Relaxed structures: NiAl(110) on Sr2TiO4(001) (K2NiF4 structure)

The metal film is strained to fit the substrate, and the learned potential PET-MAD placed it. DFT then relaxed the substrate's upper half and the film's two nearest planes, with the rest of the film rigid.

The substrate's slab alone (24 O, 12 Sr and 6 Ti atoms), relaxed in r2SCAN+rVV10:
42
Lattice="3.875 3.875 0 -7.7499 3.875 0 0 0 30.3441" pbc="T T F"
O 0.001 0.003 5.5
O -3.874 3.878 5.5
O 0.001 3.878 5.5
Sr -1.941 1.934 5.659
Sr 1.934 1.934 5.659
Sr -1.941 5.809 5.659
Ti -3.876 3.873 7.447
Ti -0.001 3.873 7.447
Ti 3.874 3.873 7.447
O -0.004 1.936 7.457
O -5.814 3.872 7.456
O -1.939 3.872 7.456
O 1.936 3.872 7.456
O -3.879 5.811 7.457
O -0.004 5.811 7.457
Sr -1.937 1.938 9.307
Sr 1.937 1.937 9.307
Sr -1.937 5.812 9.307
O 0 0 9.466
O -3.875 3.875 9.466
O 0 3.875 9.466
O -1.938 1.938 11.768
O 1.937 1.938 11.768
O -1.938 5.813 11.768
Sr 0 0 11.917
Sr -3.875 3.875 11.917
Sr 0 3.875 11.917
O -3.875 1.938 13.768
Ti -1.937 1.937 13.778
O 0 1.938 13.768
Ti 1.938 1.937 13.778
O -5.813 3.875 13.768
O -1.938 3.875 13.768
O 1.937 3.875 13.768
O -3.875 5.812 13.768
Ti -1.937 5.812 13.778
Sr -3.875 3.874 15.554
Sr 0 3.874 15.554
Sr 3.875 3.874 15.554
O -1.938 1.939 15.723
O 1.937 1.939 15.723
O -1.938 5.814 15.723

The strained film alone (16 Al and 16 Ni atoms), relaxed in r2SCAN+rVV10:
32
Lattice="3.875 3.875 0 -7.7499 3.875 0 0 0 30.3441" pbc="T T F"
Al -1.219 1.72 17.761
Al 0.719 3.657 17.761
Al -4.125 4.626 17.761
Al -2.188 6.563 17.761
Ni 1.203 1.235 17.953
Ni -3.641 2.204 17.953
Ni 3.14 3.172 17.953
Ni -1.703 4.141 17.953
Al 0.234 0.266 19.903
Al 2.171 2.204 19.903
Ni -0.251 2.688 19.918
Al -2.672 3.172 19.903
Ni -5.094 3.657 19.918
Ni 1.687 4.626 19.918
Al -0.735 5.11 19.903
Ni -3.157 5.594 19.918
Ni 1.203 1.235 21.956
Al -1.219 1.719 21.956
Ni -3.641 2.203 21.956
Ni 3.14 3.172 21.956
Al 0.718 3.656 21.956
Ni -1.704 4.141 21.956
Al -4.125 4.625 21.956
Al -2.188 6.563 21.956
Al 0.234 0.266 23.977
Al 2.171 2.203 23.977
Ni -0.25 2.688 23.977
Al -2.672 3.172 23.977
Ni -5.094 3.656 23.977
Ni 1.687 4.625 23.977
Al -0.735 5.109 23.977
Ni -3.157 5.594 23.977
